Relaxed structures: P212121 As2O5(100) on Pm-3m Mg3NF3(100)

1 cell of As2O5(100) on 4 of Mg3NF3(100), with [001] along [010]; the film is strained by −1.4% and −3.4% in the plane and +2.0% along its normal. The learned potential PET-MAD placed the film on the substrate, for up to three pairs of terminations. DFT then relaxed up to 6 Å on each side of the interface, with the rest of the substrate held and the rest of the film rigid, and the same atoms of each slab alone.

The interface (32 As, 60 F, 60 Mg, 20 N and 80 O atoms), relaxed in r2SCAN+rVV10:
252
Lattice="8.3625 0 0 0 8.3625 0 0 0 53.76" pbc="T T F"
F 4.176 2.088 6.74
F 8.357 2.088 6.74
F 2.084 4.179 6.739
F 6.266 4.179 6.739
F 4.176 6.27 6.74
F 8.357 6.27 6.74
F 2.084 8.361 6.739
F 6.266 8.361 6.739
Mg 2.087 2.087 6.808
Mg 6.268 2.087 6.808
Mg 2.087 6.268 6.808
Mg 6.268 6.268 6.808
Mg 4.178 2.087 8.836
Mg 8.359 2.087 8.836
Mg 2.085 4.179 8.834
Mg 6.267 4.179 8.834
Mg 4.178 6.269 8.836
Mg 8.359 6.269 8.836
Mg 2.085 8.36 8.834
Mg 6.267 8.36 8.834
N 2.087 2.088 8.862
N 6.268 2.088 8.862
F 4.178 4.179 8.873
F 8.359 4.179 8.873
N 2.087 6.269 8.862
N 6.268 6.269 8.862
F 4.178 8.361 8.873
F 8.359 8.361 8.873
Mg 2.089 2.089 10.952
F 4.179 2.089 10.953
Mg 6.271 2.089 10.952
F 8.36 2.089 10.953
F 2.087 4.18 10.954
F 6.268 4.18 10.954
Mg 2.089 6.271 10.952
F 4.179 6.271 10.953
Mg 6.271 6.271 10.952
F 8.36 6.271 10.953
F 2.087 8.361 10.954
F 6.268 8.361 10.954
F 0 0 13.049
Mg 2.091 0 13.049
F 4.181 0 13.049
Mg 6.272 0 13.049
Mg 0 2.091 13.049
N 2.091 2.091 13.049
Mg 4.181 2.091 13.049
N 6.272 2.091 13.049
F 0 4.181 13.049
Mg 2.091 4.181 13.049
F 4.181 4.181 13.049
Mg 6.272 4.181 13.049
Mg 0 6.272 13.049
N 2.091 6.272 13.049
Mg 4.181 6.272 13.049
N 6.272 6.272 13.049
F 2.091 0 15.139
F 6.272 0 15.139
F 0 2.091 15.139
Mg 2.091 2.091 15.139
F 4.181 2.091 15.139
Mg 6.272 2.091 15.139
F 2.091 4.181 15.139
F 6.272 4.181 15.139
F 0 6.272 15.139
Mg 2.091 6.272 15.139
F 4.181 6.272 15.139
Mg 6.272 6.272 15.139
F 0 0 17.23
Mg 2.091 0 17.23
F 4.181 0 17.23
Mg 6.272 0 17.23
Mg 0 2.091 17.23
N 2.091 2.091 17.23
Mg 4.181 2.091 17.23
N 6.272 2.091 17.23
F 0 4.181 17.23
Mg 2.091 4.181 17.23
F 4.181 4.181 17.23
Mg 6.272 4.181 17.23
Mg 0 6.272 17.23
N 2.091 6.272 17.23
Mg 4.181 6.272 17.23
N 6.272 6.272 17.23
F 2.091 0 19.321
F 6.272 0 19.321
F 0 2.091 19.321
Mg 2.091 2.091 19.321
F 4.181 2.091 19.321
Mg 6.272 2.091 19.321
F 2.091 4.181 19.321
F 6.272 4.181 19.321
F 0 6.272 19.321
Mg 2.091 6.272 19.321
F 4.181 6.272 19.321
Mg 6.272 6.272 19.321
Mg 2.091 0.01 21.433
Mg 6.277 0.004 21.403
N 2.09 2.091 21.418
Mg 4.17 2.093 21.405
N 6.276 2.086 21.424
F 4.191 4.195 21.404
Mg 6.273 4.176 21.413
Mg 0.011 6.273 21.43
N 2.099 6.274 21.442
Mg 4.181 6.272 21.405
N 6.272 6.277 21.405
F 4.193 8.351 21.405
F 8.356 8.351 21.428
Mg 0.012 2.09 21.46
Mg 2.094 4.174 21.457
F 8.357 4.193 21.455
F 4.169 2.091 23.416
F 2.113 0.001 23.502
F 0.033 2.06 23.516
Mg 6.159 2.057 23.517
F 2.144 4.186 23.532
F 6.218 4.266 23.52
Mg 6.254 6.285 23.455
Mg 2.188 2.019 23.578
Mg 2.162 6.349 23.557
F 4.252 6.286 23.625
F 8.295 6.303 23.558
F 6.257 8.285 23.607
N 6.259 2.145 25.54
Mg 8.338 2.082 25.537
Mg 6.21 4.127 25.544
F 8.282 4.251 25.544
Mg 2.11 4.187 25.553
Mg 0.056 6.306 25.587
N 2.058 6.268 25.639
Mg 6.254 0.151 25.743
N 2.086 2.124 25.713
N 6.199 6.303 25.701
F 8.345 8.336 25.769
F 4.215 8.356 25.78
Mg 4.044 6.315 25.908
Mg 2.107 0.026 26.014
F 4.204 4.267 25.955
Mg 4.223 2.116 26.22
O 6.776 5.75 27.076
O 6.368 0.022 27.768
O 2.713 8.347 27.989
O 4.864 2.397 28.183
As 0.822 3.604 28.222
O 4.436 6.447 28.31
As 6.118 6.861 28.294
O 7.81 2.41 28.37
As 6.215 2.521 29.083
O 2.004 2.845 29.346
O 0.305 4.915 29.26
As 3.297 7.612 29.331
O 6.181 4.14 29.699
O 6.882 6.616 29.76
O 2.709 6.15 30.167
O 2.055 0.189 30.389
O 6.398 1.453 30.421
O 4.62 7.997 30.4
As 2.315 1.83 30.641
As 7.454 5.079 30.564
O 3.962 2.177 30.86
O 0.154 6.337 31.415
O 8.056 3.697 31.502
As 5.088 0.971 31.604
As 1.805 6.14 31.643
O 6.184 5.373 31.85
O 1.428 2.023 32.031
O 2.156 4.532 32.073
O 6.354 8.233 32.342
O 5.606 2.398 32.636
O 2.007 7.296 32.832
O 3.867 0.644 32.919
As 0.842 3.528 32.868
As 6.026 6.659 32.908
O 4.37 6.441 33.202
O 8.186 2.307 33.689
O 0.298 4.908 33.848
As 6.537 2.495 34.021
As 3.353 7.691 34.027
O 2.173 3.171 34.105
O 6.933 6.625 34.319
O 6.18 4.101 34.484
O 2.077 0.374 34.819
O 2.763 6.244 34.987
O 6.407 1.323 35.217
As 7.512 5.124 35.225
As 2.358 1.987 35.27
O 4.554 7.959 35.34
O 4.009 2.248 35.578
O 0.182 6.351 36.054
O 8.074 3.752 36.215
As 5.014 0.965 36.391
As 1.831 6.163 36.387
O 6.203 5.492 36.471
O 1.438 2.038 36.677
O 2.191 4.558 36.853
O 6.295 8.287 37.186
O 5.605 2.411 37.35
As 0.858 3.533 37.592
As 6.017 6.674 37.637
O 1.963 7.342 37.575
O 3.806 0.694 37.696
O 4.366 6.415 37.944
O 8.186 2.307 38.418
O 0.298 4.908 38.578
As 6.537 2.495 38.751
O 2.173 3.171 38.835
As 3.353 7.691 38.757
O 6.933 6.625 39.049
O 6.18 4.101 39.214
O 2.077 0.374 39.549
O 2.763 6.244 39.717
O 6.407 1.323 39.947
As 2.358 1.987 39.999
As 7.512 5.124 39.955
O 4.554 7.959 40.069
O 4.009 2.248 40.307
O 0.182 6.351 40.784
O 8.065 3.736 40.944
As 5.008 0.982 41.132
As 1.83 6.149 41.091
O 6.185 5.431 41.244
O 1.418 2.006 41.395
O 2.179 4.534 41.517
O 6.272 8.268 41.926
O 5.593 2.472 42.187
O 1.869 7.393 42.208
As 0.896 3.494 42.293
As 5.819 6.673 42.284
O 3.777 0.734 42.377
O 4.175 6.465 42.54
O 0.328 5.022 43.14
O 8.166 2.353 43.193
As 3.181 7.751 43.438
As 6.532 2.567 43.575
O 2.135 3.202 43.576
O 6.548 6.566 43.818
O 1.959 0.438 44.192
O 6.342 4.149 44.225
As 7.689 5.397 44.445
O 2.584 6.318 44.436
O 4.474 7.976 44.647
O 6.339 1.461 44.819
As 2.1 2.032 44.865
O 0.049 6.892 45.142
O 3.812 2.173 45.219
As 4.888 0.856 45.79
As 1.616 6.594 45.832
O 8.202 4.504 45.916
O 1.078 2.144 46.091
O 1.187 4.894 46.303
O 2.256 7.478 47.007

The strained slab of P212121 As2O5(100) alone (32 As and 80 O atoms), relaxed in r2SCAN+rVV10:
112
Lattice="8.3625 0 0 0 8.3625 0 0 0 33.6" pbc="T T F"
O 6.448 5.409 6.819
O 5.378 7.993 7.528
O 5.279 2.377 7.715
O 4.057 0.058 7.974
As 0.708 3.615 8.011
As 5.813 6.295 7.996
O 8 2.294 8.573
O 4.244 5.964 8.669
As 6.293 2.461 8.945
O 2.149 3.045 9.021
O 0.273 4.915 9.083
O 6.764 6.555 9.414
As 3.52 7.453 9.373
O 2.164 0.338 9.627
O 6.157 4.05 9.633
O 2.397 6.269 10.002
O 6.332 1.284 10.229
As 2.373 1.924 10.251
As 7.388 5.112 10.355
O 4.014 2.127 10.609
O 4.528 7.799 10.69
O 0.024 6.403 11.246
O 8.032 3.748 11.35
As 5.099 0.976 11.509
As 1.661 6.178 11.532
O 6.118 5.427 11.639
O 1.467 2.033 11.665
O 2.132 4.586 11.9
O 6.372 8.298 12.307
O 5.632 2.446 12.432
O 2.014 7.407 12.593
As 0.849 3.522 12.656
As 6.024 6.686 12.737
O 3.896 0.728 12.841
O 4.372 6.445 13.062
O 8.203 2.313 13.5
O 0.315 4.914 13.66
As 6.554 2.502 13.833
As 3.37 7.697 13.839
O 2.189 3.177 13.916
O 6.949 6.631 14.131
O 6.196 4.107 14.296
O 2.094 0.381 14.63
O 2.78 6.251 14.799
O 6.423 1.329 15.029
As 7.529 5.13 15.037
As 2.375 1.993 15.081
O 4.571 7.965 15.151
O 4.026 2.254 15.389
O 0.198 6.357 15.866
O 8.091 3.759 16.026
As 5.031 0.971 16.202
As 1.848 6.17 16.198
O 6.219 5.498 16.283
O 1.455 2.044 16.489
O 2.208 4.564 16.665
O 6.311 8.294 16.997
O 5.621 2.417 17.162
As 0.874 3.54 17.403
As 6.034 6.68 17.448
O 1.98 7.348 17.386
O 3.823 0.701 17.508
O 4.382 6.421 17.756
O 8.203 2.313 18.23
O 0.315 4.914 18.39
As 6.554 2.502 18.562
O 2.189 3.177 18.646
As 3.37 7.697 18.568
O 6.949 6.631 18.861
O 6.196 4.107 19.026
O 2.094 0.381 19.36
O 2.78 6.251 19.528
O 6.423 1.329 19.758
As 2.375 1.993 19.811
As 7.529 5.13 19.766
O 4.571 7.965 19.881
O 4.026 2.254 20.119
O 0.198 6.357 20.596
O 8.081 3.743 20.756
As 5.025 0.989 20.944
As 1.847 6.156 20.903
O 6.201 5.438 21.056
O 1.434 2.013 21.206
O 2.195 4.541 21.329
O 6.289 8.275 21.738
O 5.609 2.478 21.999
O 1.886 7.399 22.019
As 0.912 3.501 22.105
As 5.835 6.679 22.096
O 3.793 0.74 22.188
O 4.191 6.472 22.352
O 8.182 2.36 23.005
O 0.344 5.029 22.952
As 3.198 7.758 23.249
As 6.548 2.573 23.387
O 2.151 3.208 23.388
O 6.564 6.572 23.629
O 1.975 0.445 24.004
O 6.359 4.155 24.037
O 2.6 6.325 24.247
As 7.705 5.404 24.256
O 4.49 7.983 24.458
O 6.356 1.467 24.631
As 2.117 2.039 24.676
O 3.829 2.179 25.03
O 0.066 6.898 24.953
As 4.904 0.863 25.601
As 1.633 6.6 25.644
O 8.219 4.51 25.728
O 1.094 2.15 25.903
O 1.203 4.901 26.114
O 2.273 7.484 26.819

The interface (32 As, 60 F, 60 Mg, 20 N and 80 O atoms), relaxed in r2SCAN+rVV10:
252
Lattice="8.3625 0 0 0 8.3625 0 0 0 53.76" pbc="T T F"
F 4.177 4.178 6.578
F 8.358 4.178 6.578
F 4.177 8.36 6.578
F 8.358 8.36 6.578
N 2.085 2.088 6.827
Mg 4.176 2.087 6.788
N 6.266 2.088 6.827
Mg 8.357 2.087 6.788
Mg 2.086 4.178 6.789
Mg 6.267 4.178 6.789
N 2.085 6.269 6.827
Mg 4.176 6.269 6.788
N 6.266 6.269 6.827
Mg 8.357 6.269 6.788
Mg 2.086 8.359 6.789
Mg 6.267 8.359 6.789
Mg 2.087 2.088 8.919
F 4.178 2.087 8.925
Mg 6.268 2.088 8.919
F 8.359 2.087 8.925
F 2.086 4.179 8.926
F 6.267 4.179 8.926
Mg 2.087 6.269 8.919
F 4.178 6.269 8.925
Mg 6.268 6.269 8.919
F 8.359 6.269 8.925
F 2.086 8.36 8.926
F 6.267 8.36 8.926
F 0 0 11.032
F 4.181 0 11.032
N 2.09 2.09 11.027
Mg 4.18 2.089 11.021
N 6.271 2.09 11.027
Mg 8.361 2.089 11.021
F 0 4.181 11.032
Mg 2.091 4.18 11.019
F 4.181 4.181 11.032
Mg 6.272 4.18 11.019
N 2.09 6.271 11.027
Mg 4.18 6.27 11.021
N 6.271 6.271 11.027
Mg 8.361 6.27 11.021
Mg 2.091 8.361 11.019
Mg 6.272 8.361 11.019
F 2.091 0 13.122
F 6.272 0 13.122
F 0 2.091 13.122
Mg 2.091 2.091 13.122
F 4.181 2.091 13.122
Mg 6.272 2.091 13.122
F 2.091 4.181 13.122
F 6.272 4.181 13.122
F 0 6.272 13.122
Mg 2.091 6.272 13.122
F 4.181 6.272 13.122
Mg 6.272 6.272 13.122
F 0 0 15.213
Mg 2.091 0 15.213
F 4.181 0 15.213
Mg 6.272 0 15.213
Mg 0 2.091 15.213
N 2.091 2.091 15.213
Mg 4.181 2.091 15.213
N 6.272 2.091 15.213
F 0 4.181 15.213
Mg 2.091 4.181 15.213
F 4.181 4.181 15.213
Mg 6.272 4.181 15.213
Mg 0 6.272 15.213
N 2.091 6.272 15.213
Mg 4.181 6.272 15.213
N 6.272 6.272 15.213
F 2.091 0 17.303
F 6.272 0 17.303
F 0 2.091 17.303
Mg 2.091 2.091 17.303
F 4.181 2.091 17.303
Mg 6.272 2.091 17.303
F 2.091 4.181 17.303
F 6.272 4.181 17.303
F 0 6.272 17.303
Mg 2.091 6.272 17.303
F 4.181 6.272 17.303
Mg 6.272 6.272 17.303
F 0 0 19.394
Mg 2.091 0 19.394
F 4.181 0 19.394
Mg 6.272 0 19.394
Mg 0 2.091 19.394
N 2.091 2.091 19.394
Mg 4.181 2.091 19.394
N 6.272 2.091 19.394
F 0 4.181 19.394
Mg 2.091 4.181 19.394
F 4.181 4.181 19.394
Mg 6.272 4.181 19.394
Mg 0 6.272 19.394
N 2.091 6.272 19.394
Mg 4.181 6.272 19.394
N 6.272 6.272 19.394
F 2.082 0.005 21.476
F 6.273 0.008 21.467
Mg 2.073 2.097 21.497
F 4.181 2.1 21.482
Mg 6.287 2.112 21.491
F 8.36 2.098 21.472
F 2.084 4.172 21.476
F 6.272 4.176 21.482
Mg 2.079 6.261 21.498
F 4.177 6.264 21.47
Mg 6.27 6.25 21.487
F 8.354 6.266 21.473
F 4.165 0.007 23.488
Mg 6.266 0.01 23.545
F 8.36 0.009 23.516
N 2.079 2.087 23.583
N 6.275 2.117 23.575
F 4.173 4.179 23.55
F 8.356 4.178 23.572
N 2.076 6.262 23.564
Mg 4.166 6.273 23.607
N 6.255 6.27 23.558
Mg 8.347 6.276 23.634
Mg 2.081 0.003 23.664
Mg 4.17 2.093 23.664
Mg 2.08 4.165 23.715
Mg 6.268 4.191 23.712
Mg 0.003 2.088 23.782
F 6.248 0.076 25.433
F 4.135 2.095 25.609
F 0.01 6.309 25.592
F 4.106 6.282 25.576
F 0.051 2.103 25.735
F 2.069 4.203 25.706
F 6.298 4.206 25.666
Mg 2.089 6.265 25.717
F 2.085 8.311 25.652
Mg 6.19 6.331 25.776
Mg 6.214 2.119 25.97
Mg 2.151 2.019 26.133
O 6.116 6.928 27.599
O 6.029 1.443 27.78
O 2.341 1.748 28.083
O 4.665 4.003 28.208
As 5.637 8.315 28.374
As 0.278 5.405 28.45
O 3.922 8.184 28.617
O 7.422 4.14 28.735
As 5.787 4.281 29.347
As 2.887 1.042 29.483
O 1.607 4.699 29.464
O 8.206 6.689 29.516
O 6.316 8.338 29.937
O 5.659 5.844 30.039
O 2.147 8.003 30.316
O 1.58 2.049 30.443
O 4.104 1.418 30.671
O 5.934 3.176 30.655
As 1.859 3.671 30.775
As 6.934 6.888 30.777
O 3.513 3.982 31.012
O 7.997 8.16 31.609
O 7.557 5.512 31.718
As 4.601 2.767 31.811
As 1.29 7.975 31.81
O 5.687 7.167 32.081
O 0.97 3.854 32.173
O 1.664 6.369 32.248
O 5.857 1.683 32.577
O 5.114 4.211 32.831
O 1.527 0.77 32.993
As 0.364 5.345 33.046
As 5.532 0.106 33.108
O 3.38 2.472 33.129
O 3.876 8.252 33.4
O 7.706 4.119 33.875
O 8.18 6.72 34.035
As 2.873 1.14 34.214
As 6.057 4.307 34.208
O 1.693 4.983 34.291
O 6.452 0.074 34.506
O 5.7 5.913 34.671
O 1.597 2.186 35.005
O 2.283 8.056 35.174
O 5.926 3.135 35.404
As 7.032 6.936 35.411
O 4.074 1.408 35.526
As 1.878 3.799 35.456
O 3.529 4.06 35.764
O 8.064 8.163 36.241
O 7.594 5.564 36.401
As 4.534 2.777 36.577
As 1.351 7.975 36.573
O 5.722 7.304 36.658
O 0.958 3.85 36.864
O 1.711 6.37 37.04
O 5.815 1.737 37.372
O 5.124 4.223 37.537
As 5.537 0.123 37.824
O 1.483 0.791 37.761
As 0.377 5.346 37.778
O 3.326 2.506 37.883
O 3.886 8.227 38.131
O 7.706 4.119 38.605
O 8.18 6.72 38.764
As 2.873 1.14 38.943
As 6.057 4.307 38.938
O 1.693 4.983 39.021
O 6.452 0.074 39.236
O 5.7 5.913 39.401
O 1.597 2.186 39.735
O 2.283 8.056 39.903
O 5.926 3.135 40.133
As 7.032 6.936 40.141
As 1.878 3.799 40.186
O 4.074 1.408 40.256
O 3.529 4.06 40.494
O 8.064 8.163 40.971
O 7.585 5.548 41.131
As 4.528 2.794 41.319
As 1.35 7.961 41.278
O 5.705 7.243 41.431
O 0.937 3.818 41.581
O 1.699 6.346 41.704
O 5.792 1.718 42.113
O 1.389 0.842 42.394
O 5.113 4.284 42.374
As 5.339 0.122 42.471
As 0.416 5.306 42.48
O 3.297 2.546 42.563
O 3.694 8.278 42.726
O 8.21 6.834 43.327
O 7.686 4.166 43.38
As 2.701 1.201 43.624
As 6.052 4.379 43.762
O 1.654 5.014 43.763
O 6.067 0.016 44.004
O 1.479 2.251 44.379
O 5.862 5.961 44.411
As 7.208 7.209 44.631
O 2.104 8.13 44.622
O 3.994 1.426 44.833
O 5.859 3.273 45.006
As 1.62 3.844 45.051
O 7.932 0.341 45.328
O 3.332 3.985 45.405
As 1.136 0.043 46.019
As 4.407 2.669 45.976
O 7.722 6.316 46.103
O 0.598 3.956 46.278
O 0.706 6.707 46.489
O 1.776 0.927 47.194

The interface (32 As, 60 F, 60 Mg, 20 N and 80 O atoms), relaxed in r2SCAN+rVV10:
252
Lattice="8.3625 0 0 0 8.3625 0 0 0 53.76" pbc="T T F"
Mg 2.087 2.087 6.647
F 4.176 2.088 6.578
Mg 6.268 2.087 6.647
F 8.357 2.088 6.578
F 2.084 4.179 6.577
F 6.266 4.179 6.577
Mg 2.087 6.268 6.647
F 4.176 6.27 6.578
Mg 6.268 6.268 6.647
F 8.357 6.27 6.578
F 2.084 8.361 6.577
F 6.266 8.361 6.577
N 2.087 2.088 8.7
Mg 4.178 2.087 8.675
N 6.268 2.088 8.7
Mg 8.359 2.087 8.675
Mg 2.085 4.179 8.673
F 4.178 4.179 8.712
Mg 6.267 4.179 8.673
F 8.359 4.179 8.712
N 2.087 6.269 8.7
Mg 4.178 6.269 8.675
N 6.268 6.269 8.7
Mg 8.359 6.269 8.675
Mg 2.085 8.36 8.673
F 4.178 8.361 8.712
Mg 6.267 8.36 8.673
F 8.359 8.361 8.712
Mg 2.089 2.089 10.791
F 4.179 2.089 10.792
Mg 6.271 2.089 10.791
F 8.36 2.089 10.792
F 2.087 4.18 10.792
F 6.268 4.18 10.792
Mg 2.089 6.271 10.791
F 4.179 6.271 10.792
Mg 6.271 6.271 10.791
F 8.36 6.271 10.792
F 2.087 8.361 10.792
F 6.268 8.361 10.792
F 0 0 12.887
Mg 2.091 0 12.887
F 4.181 0 12.887
Mg 6.272 0 12.887
Mg 0 2.091 12.887
N 2.091 2.091 12.887
Mg 4.181 2.091 12.887
N 6.272 2.091 12.887
F 0 4.181 12.887
Mg 2.091 4.181 12.887
F 4.181 4.181 12.887
Mg 6.272 4.181 12.887
Mg 0 6.272 12.887
N 2.091 6.272 12.887
Mg 4.181 6.272 12.887
N 6.272 6.272 12.887
F 2.091 0 14.978
F 6.272 0 14.978
F 0 2.091 14.978
Mg 2.091 2.091 14.978
F 4.181 2.091 14.978
Mg 6.272 2.091 14.978
F 2.091 4.181 14.978
F 6.272 4.181 14.978
F 0 6.272 14.978
Mg 2.091 6.272 14.978
F 4.181 6.272 14.978
Mg 6.272 6.272 14.978
F 0 0 17.069
Mg 2.091 0 17.069
F 4.181 0 17.069
Mg 6.272 0 17.069
Mg 0 2.091 17.069
N 2.091 2.091 17.069
Mg 4.181 2.091 17.069
N 6.272 2.091 17.069
F 0 4.181 17.069
Mg 2.091 4.181 17.069
F 4.181 4.181 17.069
Mg 6.272 4.181 17.069
Mg 0 6.272 17.069
N 2.091 6.272 17.069
Mg 4.181 6.272 17.069
N 6.272 6.272 17.069
F 2.091 0 19.159
F 6.272 0 19.159
F 0 2.091 19.159
Mg 2.091 2.091 19.159
F 4.181 2.091 19.159
Mg 6.272 2.091 19.159
F 2.091 4.181 19.159
F 6.272 4.181 19.159
F 0 6.272 19.159
Mg 2.091 6.272 19.159
F 4.181 6.272 19.159
Mg 6.272 6.272 19.159
Mg 6.271 0.014 21.23
Mg 0.001 2.095 21.244
F 8.353 4.204 21.234
Mg 0.005 6.276 21.209
N 6.282 6.281 21.239
F 8.352 8.348 21.227
Mg 2.093 0.021 21.265
N 2.093 2.098 21.257
Mg 4.173 2.093 21.337
N 6.262 2.087 21.28
Mg 2.093 4.172 21.279
F 4.195 4.205 21.308
Mg 6.275 4.171 21.266
N 2.089 6.276 21.264
Mg 4.183 6.279 21.256
F 4.192 8.35 21.276
F 8.334 2.08 23.218
F 2.041 0.011 23.317
F 2.031 4.198 23.349
Mg 2.021 6.302 23.334
Mg 6.325 6.294 23.272
Mg 6.373 2.04 23.426
Mg 1.943 2.087 23.413
F 4.201 2.057 23.396
F 6.369 4.295 23.43
F 4.331 6.342 23.389
F 8.284 6.308 23.465
F 6.331 8.268 23.524
F 4.309 4.288 25.201
Mg 6.302 4.054 25.445
N 2.108 6.334 25.353
Mg 4.07 6.301 25.358
Mg 2.046 0.041 25.506
N 2.021 2.073 25.477
Mg 4.138 2.135 25.493
N 6.288 2.101 25.516
Mg 2.078 4.186 25.483
Mg 6.301 0.146 25.614
Mg 0.164 6.291 25.586
F 4.258 8.309 25.59
F 8.329 4.299 25.658
N 6.339 6.284 25.768
F 8.303 8.271 25.928
Mg 0.005 2.186 26.396
O 2.749 4.083 27.307
As 6.31 6.133 27.495
O 5.345 4.737 27.807
O 5.63 7.575 28.108
O 7.785 3.129 28.179
O 7.843 5.822 28.216
As 3.646 4.777 28.46
O 3.451 6.484 28.661
O 8.143 0.472 28.966
As 8.103 4.296 29.277
O 3.904 3.77 29.75
O 1.399 4.423 29.651
As 4.655 7.449 29.726
O 2.313 1.739 30.123
O 5.614 0.446 30.274
As 7.427 0.296 30.401
O 5.315 6.046 30.39
O 7.135 4.448 30.634
O 3.296 7.855 30.674
As 2.412 3.334 30.824
O 7.67 7.008 30.911
O 2.754 4.926 31.631
As 3.128 0.918 31.713
O 7.539 1.405 31.671
As 6.514 5.95 31.796
O 3.666 2.559 31.892
O 1.021 3.161 31.94
O 1.562 0.478 32.244
O 5.454 4.661 32.542
O 5.887 7.273 32.749
As 0.523 1.763 32.931
O 7.831 5.572 32.938
As 3.804 4.915 32.959
O 4.107 0.565 33.107
O 3.432 6.497 33.411
O 7.611 2.815 33.727
O 8.297 0.323 33.895
O 3.578 3.764 34.125
As 4.684 7.565 34.133
O 1.726 2.037 34.247
As 7.892 4.428 34.178
O 1.181 4.689 34.486
O 5.715 0.429 34.962
O 5.245 6.193 35.122
As 7.365 0.242 35.295
As 2.186 3.406 35.299
O 3.374 7.932 35.379
O 6.972 4.479 35.585
O 7.725 6.999 35.761
O 3.466 2.366 36.094
O 2.776 4.852 36.258
As 3.188 0.752 36.545
O 7.497 1.42 36.483
As 6.391 5.974 36.5
O 0.978 3.135 36.604
O 1.537 0.493 36.852
O 5.357 4.748 37.326
O 5.832 7.349 37.486
As 0.525 1.769 37.665
As 3.709 4.936 37.659
O 7.707 5.612 37.742
O 4.104 0.703 37.957
O 3.351 6.542 38.122
O 7.611 2.815 38.456
O 8.297 0.323 38.625
O 3.578 3.764 38.855
As 7.892 4.428 38.907
As 4.684 7.565 38.863
O 1.726 2.037 38.977
O 1.181 4.689 39.215
O 5.715 0.429 39.692
O 5.245 6.193 39.852
As 7.365 0.242 40.024
As 2.186 3.406 40.028
O 3.374 7.932 40.109
O 6.972 4.479 40.315
O 7.725 6.999 40.491
O 3.466 2.366 40.823
O 2.736 4.879 41.011
O 7.448 1.534 41.114
As 6.409 5.941 41.214
As 3.154 0.746 41.287
O 0.992 3.2 41.38
O 1.479 0.594 41.48
O 5.32 4.685 42.003
O 5.87 7.28 42.237
As 0.391 1.84 42.351
As 3.693 4.926 42.375
O 7.822 5.596 42.371
O 4.09 0.628 42.699
O 3.401 6.501 42.913
O 8.183 0.343 43.172
O 7.615 2.968 43.319
O 1.691 1.888 43.629
As 4.755 7.507 43.624
O 3.535 3.851 43.683
As 7.837 4.66 43.765
O 1.202 4.613 44.147
O 5.896 0.215 44.502
O 6.093 4.813 44.488
As 2.179 3.143 44.651
As 7.579 8.21 44.671
O 5.583 6.069 44.806
O 8.124 6.698 44.995
O 3.563 7.82 44.952
O 3.561 2.294 45.42
O 7.864 1.046 45.859
O 1.216 3.085 46.13
As 3.621 0.7 46.165
O 1.957 0.456 46.654
As 0.682 1.626 47.066
O 4.703 0.65 47.338

The strained slab of P212121 As2O5(100) alone (32 As and 80 O atoms), relaxed in r2SCAN+rVV10:
112
Lattice="8.3625 0 0 0 8.3625 0 0 0 33.6" pbc="T T F"
O 2.378 5.059 6.596
As 6.438 6.067 6.85
O 5.142 4.908 7.191
As 3.494 5.146 7.738
O 5.932 7.525 7.78
O 7.622 5.415 8.011
O 3.568 6.756 8.438
O 7.371 2.743 8.956
O 3.579 3.904 8.959
O 1.572 2.099 9.064
As 4.944 7.577 9.249
As 7.907 4.271 9.251
O 1.022 0.874 9.385
O 1.228 4.637 9.381
O 5.883 0.693 9.764
As 7.634 0.758 10.117
O 5.438 6.287 10.22
O 3.582 8.251 10.241
As 2.366 3.572 10.262
O 7.839 7.412 10.572
O 7.335 4.79 10.748
O 3.707 2.56 10.993
O 3.001 5.042 11.211
As 3.401 0.984 11.522
O 7.644 1.656 11.543
As 6.706 6.285 11.525
O 1.216 3.337 11.606
O 1.772 0.741 11.88
O 5.615 5.018 12.383
O 6.046 7.641 12.45
As 3.948 5.17 12.612
As 0.709 2.011 12.659
O 7.956 5.996 12.819
O 4.326 0.943 12.912
O 3.598 6.797 13.035
O 7.815 3.075 13.436
O 0.139 0.583 13.604
O 3.782 4.024 13.834
As 4.888 7.825 13.842
As 8.097 4.688 13.886
O 1.93 2.298 13.956
O 1.385 4.949 14.194
O 5.92 0.69 14.671
O 5.45 6.454 14.831
As 7.569 0.502 15.004
As 2.39 3.666 15.008
O 3.578 8.193 15.088
O 7.176 4.739 15.294
O 7.93 7.259 15.47
O 3.671 2.626 15.802
O 2.98 5.112 15.967
O 7.701 1.681 16.191
As 6.596 6.235 16.208
As 3.393 1.013 16.254
O 1.182 3.395 16.313
O 1.742 0.754 16.561
O 5.562 5.008 17.035
O 6.036 7.609 17.195
As 0.729 2.03 17.373
As 3.913 5.196 17.368
O 7.911 5.872 17.451
O 4.308 0.964 17.666
O 3.556 6.802 17.831
O 7.815 3.075 18.165
O 0.139 0.583 18.334
O 3.782 4.024 18.564
As 8.097 4.688 18.616
As 4.888 7.825 18.571
O 1.93 2.298 18.686
O 1.385 4.949 18.924
O 5.92 0.69 19.401
O 5.45 6.454 19.561
As 7.569 0.502 19.733
As 2.39 3.666 19.737
O 3.578 8.193 19.818
O 7.176 4.739 20.023
O 7.93 7.259 20.2
O 3.671 2.626 20.532
O 2.941 5.14 20.72
O 7.653 1.795 20.823
As 6.614 6.202 20.922
As 3.359 1.006 20.996
O 1.197 3.46 21.088
O 1.683 0.854 21.189
O 5.525 4.945 21.712
O 6.074 7.54 21.946
As 0.595 2.1 22.06
As 3.898 5.187 22.084
O 8.027 5.856 22.08
O 4.295 0.888 22.408
O 3.606 6.762 22.622
O 0.026 0.603 22.881
O 7.819 3.229 23.028
O 1.895 2.148 23.338
As 4.96 7.767 23.333
O 3.739 4.112 23.392
As 8.041 4.921 23.474
O 1.406 4.873 23.856
O 6.101 0.476 24.21
O 6.298 5.074 24.197
As 7.783 0.108 24.38
As 2.384 3.403 24.36
O 5.787 6.329 24.514
O 8.329 6.958 24.704
O 3.768 8.08 24.661
O 3.766 2.554 25.129
O 8.068 1.307 25.568
O 1.421 3.346 25.839
As 3.826 0.96 25.874
O 2.162 0.717 26.362
As 0.887 1.886 26.775
O 4.907 0.91 27.047
